Crystal record: Fr2CdI3Cl (Immm)

Fr2CdI3Cl was built from Fr2CdCl4 (I4/mmm; itself a constructed crystal) by replacing 75% of the Cl by I in an ordered pattern.

How was it computed?
We optimised the atoms and lattice with plane-wave r2SCAN in our DFT code, keeping the symmetry. We then ran the hybrid HSE06 (our DFT code) on the result. For comparison we relaxed it with PBEsol (our DFT code).

Computing times, on virtual CPUs of a shared AMD EPYC server
Method | k-points | One run
r2SCAN (our DFT code) | 5×5×5 | 84 s on 1 CPU
PBEsol (our DFT code) | 5×5×5 | 70 s on 1 CPU
rMS-RPBEl (VASP) | 5×5×5 | not given
HSE06 (our DFT code) | 3×3×3 | 65 s on 2 CPUs
One run is the wall time to compute the 7-atom cell from scratch, at fixed geometry with those k-points, plus any analysis of its bands, orbitals and charges, which differs between methods.

Spin-orbit coupling is left out of the properties listed below, though the crystal holds I. The formation energy's elemental references include the I2 molecule.

Where are the atoms?
The crystal is orthorhombic (Immm). Its primitive cell in POSCAR format:
Fr2CdI3Cl
1.0
0 -5.9934 0
-5.4916 0 0
2.7458 -2.9967 -9.655
I Cl Cd Fr
3 1 1 2
Direct
0.5 0 0
0.1536 0.8464 0.6928
0.8464 0.1536 0.3072
0 0.5 0
0 0 0
0.3605 0.6395 0.2789
0.6395 0.3605 0.7211

What does the calculation predict?
Property | Method and value
Band gap (eV) | r2SCAN gives 2.38, HSE06 gives 2.82, PBEsol gives 1.91
Formation energy (eV/atom) | r2SCAN gives −1.554, PBEsol gives −1.362
Volume per atom (Å³) | r2SCAN gives 45.40, PBEsol gives 43.14
Mean static permittivity | r2SCAN gives 10.5
Bulk modulus (GPa) | PBEsol gives 14
Harmonic-mean electron mass (m_e) | r2SCAN gives 0.465, PBEsol gives 0.426

In r2SCAN the gap is indirect; the valence edge is mainly I p; the conduction edge is mainly Cd s and I p. rMS-RPBEl in the program VASP disagrees on the volume per atom, giving 50.80 Å³.

What is known of its stability?
At 0 K, r2SCAN finds no imaginary vibration at the zone centre, though PBEsol finds a vibration that is very soft or unstable. Its r2SCAN energy of mixing from Fr2CdCl4 and Fr2CdI4 in the I4/mmm structure is +7 meV/atom.